Relaxed structures: P-4m2 AlGaAs2(100) [zincblende (110)] on I-42m Cu2CdSnTe4(101)

6 cells of AlGaAs2(100) on 3 of Cu2CdSnTe4(101), with [010] along [1-3-1]; the film is strained by −0.4% and −4.9% in the plane and +1.6% along its normal. The learned potential PET-MAD placed the film on the substrate, for up to three pairs of terminations. DFT then relaxed up to 6 Å on each side of the interface, with the rest of the substrate held and the rest of the film rigid, and the same atoms of each slab alone.

The interface (36 Al, 72 As, 12 Cd, 24 Cu, 36 Ga, 12 Sn and 48 Te atoms), relaxed in r2SCAN+rVV10:
240
Lattice="9.3205 6.9127 0 -9.3205 6.9127 0 0 0 60.48" pbc="T T F"
Te -1.74 1.602 7.69
Te -4.846 8.514 7.69
Te 1.367 8.514 7.69
Te -7.605 6.287 8.515
Te -1.391 6.287 8.515
Te 4.822 6.287 8.515
Sn -2.703 3.856 8.756
Sn 3.51 3.856 8.756
Sn 0.403 10.768 8.756
Cu 0.068 1.114 9.512
Cu -3.039 8.027 9.512
Cu 3.174 8.027 9.512
Te 1.433 3.14 10.42
Te -1.674 10.053 10.42
Te 4.539 10.053 10.42
Cd -6.277 5.512 10.921
Cd -0.064 5.512 10.921
Cd 6.15 5.512 10.921
Te -4.604 7.695 11.559
Te 1.609 7.695 11.559
Te 7.823 7.695 11.559
Cu -3.096 2.671 12.333
Cu 3.117 2.671 12.333
Cu 0.01 9.583 12.333
Te -1.566 4.585 13.157
Te 4.648 4.585 13.157
Te 1.541 11.497 13.157
Sn -3.107 6.844 13.745
Sn 3.107 6.844 13.745
Sn 0 13.757 13.745
Te 1.541 2.19 14.334
Te -1.566 9.103 14.334
Te 4.648 9.103 14.334
Cu 0 4.086 15.133
Cu -3.107 10.998 15.133
Cu 3.107 10.998 15.133
Te -4.648 5.97 15.91
Te 1.566 5.97 15.91
Te 7.78 5.97 15.91
Cd -6.214 8.24 16.521
Cd 0 8.24 16.521
Cd 6.214 8.24 16.521
Te -1.541 3.598 17.131
Te 4.673 3.598 17.131
Te 1.566 10.511 17.131
Cu -3.107 5.482 17.909
Cu 3.107 5.482 17.909
Cu 0 12.395 17.909
Te -7.78 7.377 18.708
Te -1.566 7.377 18.708
Te 4.648 7.377 18.708
Sn 0 2.724 19.296
Sn -3.107 9.636 19.296
Sn 3.107 9.636 19.296
Te -4.673 4.983 19.884
Te 1.541 4.983 19.884
Te -1.566 11.896 19.884
Cu -6.214 6.878 20.684
Cu 0 6.878 20.684
Cu 6.214 6.878 20.684
Te -1.541 1.85 21.461
Te -4.648 8.762 21.461
Te 1.566 8.762 21.461
Cd -3.107 4.12 22.072
Cd 3.107 4.12 22.072
Cd 0 11.033 22.072
Te -7.755 6.391 22.682
Te -1.541 6.391 22.682
Te 4.673 6.391 22.682
Cu 0 1.362 23.459
Cu -3.107 8.275 23.459
Cu 3.107 8.275 23.459
Te 1.425 3.319 24.144
Te -1.558 10.194 24.274
Te 4.655 10.165 24.311
Sn -0.111 5.528 24.855
Sn 6.247 5.575 24.871
Sn -6.387 5.566 25.121
Te -4.897 7.993 25.302
Te 1.583 7.65 25.467
Te 8.047 7.617 25.669
Cu -2.843 2.752 26.148
Cu 2.919 2.944 26.17
Cu -0.132 9.362 26.211
Te -2.374 5.248 26.44
Te 4.498 4.856 26.94
Te 1.468 10.72 27.789
Te 0.986 3.565 27.876
Cd 2.046 6.234 27.914
Cd 0.128 13.185 27.883
Cu -5.911 5.447 28.008
Te -1.853 8.648 27.971
Cd -4.518 7.594 28.157
Cu -1.642 3.651 28.267
Te 5.901 8.622 28.597
Cu -3.262 10.681 28.599
Al -4.401 5.375 30.02
As -1.852 12.076 30.027
As -1.981 5.133 30.101
Al -1.142 7.406 30.148
As 1.267 7.361 30.136
As -8.41 7.523 30.099
As -5.091 9.627 30.113
Al 1.821 2.85 30.218
Al 1.902 9.664 30.156
As 4.33 9.893 30.316
Al 7.795 7.571 30.366
Al 5.128 4.941 30.552
Ga -7.578 6.352 32.106
Ga -1.234 10.922 32.118
As 1.081 4.016 32.224
Ga -1.329 4.136 32.211
As -5.162 6.342 32.153
Ga 1.838 6.304 32.235
Ga -4.367 8.631 32.216
As -1.956 8.595 32.156
As 1.175 10.901 32.15
As 4.233 6.368 32.264
As -2.017 1.811 32.392
Ga 4.942 8.712 32.362
Al 1.826 2.878 34.247
Al -4.42 5.24 34.216
As -8.189 7.463 34.223
Al -1.282 7.522 34.24
As 1.111 7.481 34.248
As -5.094 9.786 34.246
Al 1.79 9.806 34.246
As -1.953 12.054 34.204
As -2.026 5.221 34.273
Al 4.975 5.178 34.277
Al 8.069 7.464 34.301
As 4.166 9.843 34.327
As -1.993 1.725 36.287
Ga -1.277 4.048 36.286
As 1.114 4.029 36.287
As -5.099 6.334 36.287
As 4.221 6.334 36.287
Ga -7.491 6.352 36.286
Ga 1.83 6.352 36.286
As -1.993 8.638 36.287
Ga -4.384 8.656 36.286
Ga 4.936 8.656 36.286
As 1.114 10.942 36.287
Ga -1.277 10.961 36.286
Al 1.833 2.902 38.317
Al -4.38 5.206 38.317
As -1.997 5.201 38.317
Al 4.94 5.206 38.317
As -8.211 7.505 38.317
Al -1.274 7.511 38.317
As 1.109 7.505 38.317
Al 8.047 7.511 38.317
As -5.104 9.809 38.317
Al 1.833 9.815 38.317
As 4.216 9.809 38.317
As -1.997 12.114 38.317
As -1.993 1.725 40.348
Ga -1.277 4.048 40.347
As 1.114 4.029 40.348
As -5.099 6.334 40.348
As 4.221 6.334 40.348
Ga -7.491 6.352 40.347
Ga 1.83 6.352 40.347
As -1.993 8.638 40.348
Ga -4.384 8.656 40.347
Ga 4.936 8.656 40.347
As 1.114 10.942 40.348
Ga -1.277 10.961 40.347
Al 1.833 2.902 42.379
Al -4.38 5.206 42.379
As -1.997 5.201 42.378
Al 4.94 5.206 42.379
As -8.211 7.505 42.378
Al -1.274 7.511 42.379
As 1.109 7.505 42.378
Al 8.047 7.511 42.379
As -5.104 9.809 42.378
Al 1.833 9.815 42.379
As 4.216 9.809 42.378
As -1.997 12.114 42.378
As -1.993 1.725 44.41
Ga -1.277 4.048 44.408
As 1.114 4.029 44.41
As -5.099 6.334 44.41
As 4.221 6.334 44.41
Ga -7.491 6.352 44.408
Ga 1.83 6.352 44.408
As -1.993 8.638 44.41
Ga -4.384 8.656 44.408
Ga 4.936 8.656 44.408
As 1.114 10.942 44.41
Ga -1.277 10.961 44.408
Al 1.833 2.902 46.44
Al -4.38 5.206 46.44
As -1.997 5.201 46.44
Al 4.94 5.206 46.44
As -8.211 7.505 46.44
Al -1.274 7.511 46.44
As 1.109 7.505 46.44
Al 8.047 7.511 46.44
As -5.104 9.809 46.44
Al 1.833 9.815 46.44
As 4.216 9.809 46.44
As -1.997 12.114 46.44
Ga -1.259 4.034 48.438
Ga -7.473 6.338 48.438
Ga 1.848 6.338 48.438
Ga -4.366 8.643 48.438
Ga 4.955 8.643 48.438
Ga -1.259 10.947 48.438
As -1.968 1.704 48.497
As 1.139 4.009 48.497
As -5.074 6.313 48.497
As 4.246 6.313 48.497
As -1.968 8.617 48.497
As 1.139 10.921 48.497
As -1.994 5.201 50.457
As -8.207 7.506 50.457
As 1.113 7.506 50.457
As -5.1 9.81 50.457
As 4.22 9.81 50.457
As -1.994 12.114 50.457
Al 1.832 2.914 50.609
Al -4.381 5.218 50.609
Al 4.939 5.218 50.609
Al -1.275 7.523 50.609
Al 8.046 7.523 50.609
Al 1.832 9.827 50.609
Ga -1.024 3.697 52.056
Ga -7.238 6.002 52.056
Ga 2.083 6.002 52.056
Ga -4.131 8.306 52.056
Ga 5.189 8.306 52.056
Ga -1.024 10.61 52.056
As -1.879 1.587 52.788
As 1.228 3.892 52.788
As -4.986 6.196 52.788
As 4.335 6.196 52.788
As -1.879 8.5 52.788
As 1.228 10.804 52.788

The strained slab of P-4m2 AlGaAs2(100) [zincblende (110)] alone (36 Al, 72 As and 36 Ga atoms), relaxed in r2SCAN+rVV10:
144
Lattice="9.3205 6.9127 0 -9.3205 6.9127 0 0 0 36" pbc="T T F"
As -1.872 5.062 6.562
As -8.086 7.367 6.562
As 1.235 7.366 6.562
As -4.979 9.67 6.562
As 4.342 9.671 6.562
As -1.872 11.975 6.562
Al 2.076 2.585 7.255
Al -4.138 4.89 7.255
Al 5.182 4.889 7.255
Al -1.031 7.194 7.255
Al 8.289 7.194 7.255
Al 2.075 9.498 7.255
Ga -1.298 4.101 8.766
Ga -7.512 6.405 8.766
Ga 1.809 6.405 8.766
Ga -4.405 8.71 8.766
Ga 4.915 8.71 8.766
Ga -1.298 11.014 8.766
As -2.004 1.768 8.881
As 1.103 4.072 8.881
As -5.111 6.376 8.882
As 4.21 6.376 8.881
As -2.004 8.68 8.881
As 1.103 10.985 8.881
Al 1.818 2.915 10.913
Al -4.396 5.22 10.914
As -2 5.2 10.867
Al 4.925 5.22 10.913
As -8.214 7.505 10.867
Al -1.289 7.524 10.914
As 1.107 7.504 10.867
Al 8.031 7.524 10.914
As -5.107 9.809 10.867
Al 1.818 9.828 10.914
As 4.214 9.809 10.867
As -2 12.113 10.867
As -2.006 1.759 12.926
Ga -1.29 4.082 12.925
As 1.101 4.063 12.926
Ga -7.504 6.386 12.925
As -5.113 6.367 12.926
Ga 1.817 6.386 12.925
As 4.208 6.367 12.926
Ga -4.397 8.69 12.925
As -2.006 8.672 12.926
Ga 4.923 8.69 12.925
Ga -1.29 10.995 12.925
As 1.101 10.976 12.926
Al 1.82 2.936 14.956
Al -4.394 5.24 14.956
As -2.011 5.235 14.956
Al 4.927 5.24 14.956
As -8.224 7.539 14.956
Al -1.287 7.544 14.956
As 1.096 7.539 14.956
Al 8.034 7.544 14.956
As -5.117 9.843 14.956
Al 1.82 9.849 14.956
As 4.203 9.843 14.956
As -2.01 12.148 14.956
As -2.006 1.759 16.987
Ga -1.29 4.082 16.986
As 1.101 4.063 16.987
Ga -7.504 6.386 16.986
As -5.113 6.367 16.987
Ga 1.817 6.386 16.986
As 4.208 6.367 16.987
Ga -4.397 8.69 16.986
As -2.006 8.672 16.987
Ga 4.923 8.69 16.986
Ga -1.29 10.995 16.986
As 1.101 10.976 16.987
Al 1.82 2.936 19.018
Al -4.394 5.24 19.018
As -2.011 5.235 19.017
Al 4.927 5.24 19.018
As -8.224 7.539 19.017
Al -1.287 7.544 19.018
As 1.096 7.539 19.017
Al 8.034 7.544 19.018
As -5.117 9.843 19.017
Al 1.82 9.849 19.018
As 4.203 9.843 19.017
As -2.01 12.148 19.017
As -2.006 1.759 21.049
Ga -1.29 4.082 21.047
As 1.101 4.063 21.049
Ga -7.504 6.386 21.047
As -5.113 6.367 21.049
Ga 1.817 6.386 21.047
As 4.208 6.367 21.049
Ga -4.397 8.69 21.047
As -2.006 8.672 21.049
Ga 4.923 8.69 21.047
Ga -1.29 10.995 21.047
As 1.101 10.976 21.049
Al 1.82 2.936 23.079
Al -4.394 5.24 23.079
As -2.011 5.235 23.078
Al 4.927 5.24 23.079
As -8.224 7.539 23.078
Al -1.287 7.544 23.079
As 1.096 7.539 23.078
Al 8.034 7.544 23.079
As -5.117 9.843 23.078
Al 1.82 9.849 23.079
As 4.203 9.843 23.078
As -2.01 12.148 23.078
As -1.981 1.738 25.136
As 1.126 4.043 25.136
Ga -1.272 4.068 25.077
As -5.088 6.347 25.136
As 4.233 6.347 25.136
Ga -7.486 6.372 25.077
Ga 1.835 6.372 25.077
Ga -4.379 8.676 25.077
As -1.981 8.651 25.136
Ga 4.942 8.676 25.077
Ga -1.272 10.981 25.077
As 1.126 10.955 25.136
As -2.007 5.235 27.096
As -8.22 7.54 27.096
As 1.1 7.54 27.096
As -5.114 9.844 27.096
As 4.207 9.844 27.096
As -2.007 12.148 27.096
Al 1.819 2.948 27.248
Al -4.395 5.252 27.248
Al 4.926 5.252 27.248
Al -1.288 7.556 27.248
Al 8.033 7.556 27.248
Al 1.819 9.861 27.248
Ga -1.037 3.731 28.695
Ga -7.251 6.035 28.695
Ga 2.07 6.035 28.695
Ga -4.144 8.34 28.695
Ga 5.176 8.34 28.695
Ga -1.037 10.644 28.695
As -1.892 1.621 29.427
As 1.215 3.926 29.427
As -4.999 6.23 29.427
As 4.322 6.23 29.427
As -1.892 8.534 29.427
As 1.215 10.838 29.427

The interface (36 Al, 72 As, 12 Cd, 24 Cu, 36 Ga, 12 Sn and 48 Te atoms), relaxed in r2SCAN+rVV10:
240
Lattice="9.3205 6.9127 0 -9.3205 6.9127 0 0 0 60.48" pbc="T T F"
Te -7.27 7.304 7.48
Te -1.057 7.304 7.48
Te 5.157 7.304 7.48
Cu -2.826 5.901 8.346
Cu 3.388 5.901 8.346
Cu 0.281 12.813 8.346
Cd 0.604 2.093 9.04
Cd -2.503 9.006 9.04
Cd 3.711 9.006 9.04
Te -4.8 4.843 9.348
Te 1.414 4.843 9.348
Te -1.693 11.756 9.348
Cu -6.438 6.871 9.875
Cu -0.224 6.871 9.875
Cu 5.989 6.871 9.875
Te -1.597 1.739 10.781
Te -4.704 8.652 10.781
Te 1.51 8.652 10.781
Sn -3.082 4.052 11.401
Sn 3.132 4.052 11.401
Sn 0.025 10.964 11.401
Te -7.788 6.31 12.002
Te -1.574 6.31 12.002
Te 4.64 6.31 12.002
Cu 0 1.293 12.784
Cu -3.107 8.206 12.784
Cu 3.107 8.206 12.784
Te 1.566 3.177 13.561
Te -1.541 10.09 13.561
Te 4.673 10.09 13.561
Cd -6.214 5.447 14.172
Cd 0 5.447 14.172
Cd 6.214 5.447 14.172
Te -4.648 7.718 14.782
Te 1.566 7.718 14.782
Te 7.78 7.718 14.782
Cu -3.107 2.689 15.559
Cu 3.107 2.689 15.559
Cu 0 9.602 15.559
Te -1.566 4.585 16.359
Te 4.648 4.585 16.359
Te 1.541 11.497 16.359
Sn -3.107 6.844 16.947
Sn 3.107 6.844 16.947
Sn 0 13.757 16.947
Te 1.541 2.19 17.535
Te -1.566 9.103 17.535
Te 4.648 9.103 17.535
Cu 0 4.086 18.335
Cu -3.107 10.998 18.335
Cu 3.107 10.998 18.335
Te -4.648 5.97 19.112
Te 1.566 5.97 19.112
Te 7.78 5.97 19.112
Cd -6.214 8.24 19.722
Cd 0 8.24 19.722
Cd 6.214 8.24 19.722
Te -1.541 3.598 20.333
Te 4.673 3.598 20.333
Te 1.566 10.511 20.333
Cu -3.107 5.482 21.11
Cu 3.107 5.482 21.11
Cu 0 12.395 21.11
Te -7.78 7.377 21.91
Te -1.566 7.377 21.91
Te 4.648 7.377 21.91
Sn 0 2.724 22.498
Sn -3.107 9.636 22.498
Sn 3.107 9.636 22.498
Te -4.673 4.983 23.086
Te 1.541 4.983 23.086
Te -1.566 11.896 23.086
Cu 0.088 6.922 23.76
Cu -6.258 6.815 23.901
Cu 6.282 6.931 23.891
Te -4.767 8.777 24.611
Te 1.396 8.914 24.567
Te -1.351 1.817 24.798
Cd -3.022 4.072 25.14
Cd 3.028 4.116 25.349
Cd -0.058 11.259 25.432
Te -1.588 6.485 25.571
Te 4.65 6.318 25.814
Te -7.548 6.384 26.069
Cu 2.93 8.114 26.417
Cu -3.163 8.344 26.521
Cu 0.304 1.445 26.847
Te 4.667 9.848 27.032
Te -1.931 10.387 27.477
Te 1.514 3.681 27.823
Sn -0.383 5.824 27.963
Sn -6.095 5.026 28.175
Te 1.237 8.148 28.346
Sn 5.548 5.706 28.443
Te -3.859 6.727 28.404
Te 8.057 7.461 28.746
Al -1.757 10.198 30.199
As -7.203 7.879 30.284
As 5.147 9.949 30.31
As -4.147 10.2 30.314
Al 1.575 4.781 30.449
As -0.838 4.945 30.416
Al -1.835 2.65 30.492
As 2.307 7.152 30.5
Al 4.699 7.578 30.476
Al -4.828 7.864 30.514
As -0.638 12.396 30.495
Al 1.806 12.429 30.496
As -0.905 8.784 32.152
Ga -1.646 6.427 32.303
As -4.033 6.439 32.388
Ga 1.49 8.646 32.372
As 2.265 10.973 32.407
Ga 1.558 1.698 32.486
Ga -4.633 4.04 32.451
Ga 4.701 4.097 32.511
As 5.385 6.422 32.504
As -0.848 1.845 32.557
As 2.305 4.007 32.593
Ga 7.79 6.457 32.582
As -0.884 5.343 34.413
Al -1.541 9.79 34.393
As -3.963 2.981 34.525
Al -1.584 3.016 34.528
Al 1.503 5.275 34.495
As -7.056 7.509 34.521
Al -4.661 7.524 34.471
As 2.233 7.587 34.455
Al 4.638 7.59 34.499
As -3.925 9.836 34.511
As -0.834 12.113 34.517
Al 1.554 12.11 34.462
As -0.857 1.812 36.517
Ga 1.534 1.793 36.516
Ga -4.68 4.097 36.516
As 2.25 4.116 36.517
Ga 4.641 4.097 36.516
As -3.964 6.42 36.517
Ga -1.573 6.401 36.516
As 5.356 6.42 36.517
Ga 7.748 6.401 36.516
As -0.857 8.724 36.517
Ga 1.534 8.706 36.516
As 2.25 11.029 36.517
As -3.959 2.944 38.547
Al -1.576 2.939 38.547
As -0.853 5.249 38.547
Al 1.531 5.243 38.547
Al -4.683 7.548 38.547
Al 4.637 7.548 38.547
As -7.066 7.553 38.547
As 2.254 7.553 38.547
As -3.959 9.857 38.547
Al -1.576 9.852 38.547
As -0.853 12.161 38.547
Al 1.531 12.156 38.547
As -0.857 1.812 40.578
Ga 1.534 1.793 40.577
Ga -4.68 4.097 40.577
As 2.25 4.116 40.578
Ga 4.641 4.097 40.577
As -3.964 6.42 40.578
Ga -1.573 6.401 40.577
As 5.356 6.42 40.578
Ga 7.748 6.401 40.577
As -0.857 8.724 40.578
Ga 1.534 8.706 40.577
As 2.25 11.029 40.578
As -3.959 2.944 42.608
Al -1.576 2.939 42.609
As -0.853 5.249 42.608
Al 1.531 5.243 42.609
Al -4.683 7.548 42.609
Al 4.637 7.548 42.609
As -7.066 7.553 42.608
As 2.254 7.553 42.608
As -3.959 9.857 42.608
Al -1.576 9.852 42.609
As -0.853 12.161 42.608
Al 1.531 12.156 42.609
As -0.857 1.812 44.639
Ga 1.534 1.793 44.638
Ga -4.68 4.097 44.638
As 2.25 4.116 44.639
Ga 4.641 4.097 44.638
As -3.964 6.42 44.639
Ga -1.573 6.401 44.638
As 5.356 6.42 44.639
Ga 7.748 6.401 44.638
As -0.857 8.724 44.639
Ga 1.534 8.706 44.638
As 2.25 11.029 44.639
As -3.959 2.944 46.67
Al -1.576 2.939 46.67
As -0.853 5.249 46.67
Al 1.531 5.243 46.67
Al -4.683 7.548 46.67
Al 4.637 7.548 46.67
As -7.066 7.553 46.67
As 2.254 7.553 46.67
As -3.959 9.857 46.67
Al -1.576 9.852 46.67
As -0.853 12.161 46.67
Al 1.531 12.156 46.67
As -0.882 1.832 48.727
Ga 1.516 1.807 48.668
Ga -4.698 4.111 48.668
As 2.225 4.136 48.727
Ga 4.623 4.111 48.668
As -3.989 6.441 48.727
Ga -1.591 6.415 48.668
As 5.331 6.441 48.727
Ga 7.73 6.415 48.668
As -0.882 8.745 48.727
Ga 1.516 8.72 48.668
As 2.225 11.049 48.727
As -3.963 2.944 50.687
As -0.856 5.248 50.687
As -7.07 7.552 50.687
As 2.25 7.552 50.687
As -3.963 9.857 50.687
As -0.856 12.161 50.687
Al -1.575 2.927 50.839
Al 1.531 5.231 50.839
Al -4.682 7.535 50.839
Al 4.638 7.535 50.839
Al -1.575 9.84 50.839
Al 1.531 12.144 50.839
Ga 1.281 2.144 52.286
Ga -4.933 4.448 52.286
Ga 4.388 4.448 52.286
Ga -1.826 6.752 52.286
Ga 7.495 6.752 52.286
Ga 1.281 9.056 52.286
As -0.971 1.949 53.018
As 2.136 4.254 53.018
As -4.078 6.558 53.018
As 5.243 6.558 53.018
As -0.971 8.862 53.018
As 2.136 11.166 53.018

The interface (36 Al, 72 As, 12 Cd, 24 Cu, 36 Ga, 12 Sn and 48 Te atoms), relaxed in r2SCAN+rVV10:
240
Lattice="9.3205 6.9127 0 -9.3205 6.9127 0 0 0 60.48" pbc="T T F"
Te -7.27 7.304 7.529
Te -1.057 7.304 7.529
Te 5.157 7.304 7.529
Cu -2.826 5.901 8.394
Cu 3.388 5.901 8.394
Cu 0.281 12.813 8.394
Cd 0.604 2.093 9.088
Cd -2.503 9.006 9.088
Cd 3.711 9.006 9.088
Te -4.8 4.843 9.397
Te 1.414 4.843 9.397
Te -1.693 11.756 9.397
Cu -6.438 6.871 9.924
Cu -0.224 6.871 9.924
Cu 5.989 6.871 9.924
Te -1.597 1.739 10.829
Te -4.704 8.652 10.829
Te 1.51 8.652 10.829
Sn -3.082 4.052 11.449
Sn 3.132 4.052 11.449
Sn 0.025 10.964 11.449
Te -7.788 6.31 12.05
Te -1.574 6.31 12.05
Te 4.64 6.31 12.05
Cu 0 1.293 12.832
Cu -3.107 8.206 12.832
Cu 3.107 8.206 12.832
Te 1.566 3.177 13.609
Te -1.541 10.09 13.609
Te 4.673 10.09 13.609
Cd -6.214 5.447 14.22
Cd 0 5.447 14.22
Cd 6.214 5.447 14.22
Te -4.648 7.718 14.831
Te 1.566 7.718 14.831
Te 7.78 7.718 14.831
Cu -3.107 2.689 15.608
Cu 3.107 2.689 15.608
Cu 0 9.602 15.608
Te -1.566 4.585 16.407
Te 4.648 4.585 16.407
Te 1.541 11.497 16.407
Sn -3.107 6.844 16.996
Sn 3.107 6.844 16.996
Sn 0 13.757 16.996
Te 1.541 2.19 17.584
Te -1.566 9.103 17.584
Te 4.648 9.103 17.584
Cu 0 4.086 18.383
Cu -3.107 10.998 18.383
Cu 3.107 10.998 18.383
Te -4.648 5.97 19.16
Te 1.566 5.97 19.16
Te 7.78 5.97 19.16
Cd -6.214 8.24 19.771
Cd 0 8.24 19.771
Cd 6.214 8.24 19.771
Te -1.541 3.598 20.382
Te 4.673 3.598 20.382
Te 1.566 10.511 20.382
Cu -3.107 5.482 21.159
Cu 3.107 5.482 21.159
Cu 0 12.395 21.159
Te -7.78 7.377 21.958
Te -1.566 7.377 21.958
Te 4.648 7.377 21.958
Sn 0 2.724 22.546
Sn -3.107 9.636 22.546
Sn 3.107 9.636 22.546
Te -4.673 4.983 23.134
Te 1.541 4.983 23.134
Te -1.566 11.896 23.134
Cu 0.108 6.971 23.849
Cu 6.248 6.931 23.906
Cu -6.281 6.803 23.962
Te -4.785 8.763 24.643
Te -1.411 1.8 24.701
Te 1.52 8.922 24.72
Cd -3.082 3.968 25.258
Cd 3.196 4.228 25.343
Cd -0.146 11.194 25.521
Te -1.626 6.402 25.612
Te 4.838 6.353 25.964
Te -7.703 6.462 26.087
Cu 3.018 8.013 26.599
Cu -3.225 8.231 26.56
Te 4.593 9.831 27.49
Te -1.913 10.198 27.514
Sn -0.271 5.63 27.88
Te 1.856 3.745 27.991
Cu 1.165 1.217 28.146
Te -1.362 1.418 28.059
Sn -6.419 5.101 28.169
Te -4.031 6.577 28.391
Te 1.148 8.042 28.378
Sn 6.35 5.963 28.512
As -4.316 10.063 30.213
Ga -1.787 2.632 30.312
As -0.945 4.931 30.341
Ga 4.731 7.188 30.316
As -7.345 7.643 30.317
As 5.125 9.626 30.256
Ga -1.94 9.955 30.423
As -1.012 12.156 30.381
Ga 1.404 12.227 30.421
Ga 1.469 4.778 30.535
As 2.31 7.076 30.48
Ga -4.957 7.766 30.497
As -0.999 8.54 32.218
Al -4.889 4.007 32.302
Al -1.774 6.249 32.299
As -4.164 6.324 32.336
Al 1.402 8.501 32.327
As 2.052 10.846 32.334
Al 1.314 1.598 32.44
As -1.077 1.672 32.447
Al 4.578 3.915 32.437
As 5.223 6.25 32.511
Al 7.623 6.245 32.47
As 2.186 3.838 32.598
As -1.044 5.148 34.378
As -7.234 7.366 34.44
Ga -4.833 7.371 34.426
As 2.077 7.433 34.415
Ga -1.688 9.637 34.367
As 5.162 9.774 34.371
Ga 1.383 11.965 34.418
Ga -1.768 2.833 34.452
Ga 1.346 5.125 34.462
Ga 4.475 7.451 34.458
As -4.077 9.673 34.458
As -1.001 11.969 34.459
As -1.006 1.642 36.455
Al 1.377 1.637 36.455
Al -4.836 3.941 36.455
As 2.101 3.946 36.455
Al 4.484 3.941 36.455
Al -1.729 6.245 36.455
Al 7.591 6.245 36.455
As -4.112 6.251 36.455
As 5.208 6.251 36.455
Al 1.377 8.55 36.455
As -1.006 8.555 36.455
As 2.101 10.859 36.455
Ga -1.726 2.795 38.485
As -1.01 5.118 38.486
Ga 1.381 5.099 38.485
As -7.224 7.422 38.486
Ga -4.833 7.404 38.485
As 2.096 7.422 38.486
Ga 4.488 7.404 38.485
As -4.117 9.726 38.486
Ga -1.726 9.708 38.485
As 5.203 9.726 38.486
As -1.01 12.031 38.486
Ga 1.381 12.012 38.485
As -1.006 1.642 40.516
Al 1.377 1.637 40.516
Al -4.836 3.941 40.516
As 2.101 3.946 40.516
Al 4.484 3.941 40.516
Al -1.729 6.245 40.516
Al 7.591 6.245 40.516
As -4.112 6.251 40.516
As 5.208 6.251 40.516
Al 1.377 8.55 40.516
As -1.006 8.555 40.516
As 2.101 10.859 40.516
Ga -1.726 2.795 42.546
As -1.01 5.118 42.547
Ga 1.381 5.099 42.546
As -7.224 7.422 42.547
Ga -4.833 7.404 42.546
As 2.096 7.422 42.547
Ga 4.488 7.404 42.546
As -4.117 9.726 42.547
Ga -1.726 9.708 42.546
As 5.203 9.726 42.547
As -1.01 12.031 42.547
Ga 1.381 12.012 42.546
As -1.006 1.642 44.577
Al 1.377 1.637 44.578
Al -4.836 3.941 44.578
As 2.101 3.946 44.577
Al 4.484 3.941 44.578
Al -1.729 6.245 44.578
Al 7.591 6.245 44.578
As -4.112 6.251 44.577
As 5.208 6.251 44.577
Al 1.377 8.55 44.578
As -1.006 8.555 44.577
As 2.101 10.859 44.577
Ga -1.726 2.795 46.608
As -1.01 5.118 46.609
Ga 1.381 5.099 46.608
As -7.224 7.422 46.609
Ga -4.833 7.404 46.608
As 2.096 7.422 46.609
Ga 4.488 7.404 46.608
As -4.117 9.726 46.609
Ga -1.726 9.708 46.608
As 5.203 9.726 46.609
As -1.01 12.031 46.609
Ga 1.381 12.012 46.608
Al 1.379 1.659 48.619
Al -4.835 3.963 48.619
Al 4.486 3.963 48.619
Al -1.728 6.268 48.619
Al 7.593 6.268 48.619
Al 1.379 8.572 48.619
As -1.011 1.675 48.657
As 2.096 3.979 48.657
As -4.118 6.284 48.657
As 5.203 6.284 48.657
As -1.011 8.588 48.657
As 2.096 10.892 48.657
As -1.013 5.114 50.643
As -7.227 7.419 50.643
As 2.094 7.419 50.643
As -4.12 9.723 50.643
As 5.201 9.723 50.643
As -1.013 12.027 50.643
Ga -1.722 2.782 50.76
Ga 1.385 5.086 50.76
Ga -4.828 7.39 50.76
Ga 4.492 7.39 50.76
Ga -1.722 9.694 50.76
Ga 1.385 11.999 50.76
Al 1.12 1.992 52.269
Al -5.094 4.296 52.269
Al 4.226 4.296 52.269
Al -1.987 6.601 52.269
Al 7.333 6.601 52.269
Al 1.12 8.905 52.269
As -1.146 1.819 52.96
As 1.961 4.124 52.96
As -4.253 6.428 52.96
As 5.068 6.428 52.96
As -1.146 8.732 52.96
As 1.961 11.037 52.96
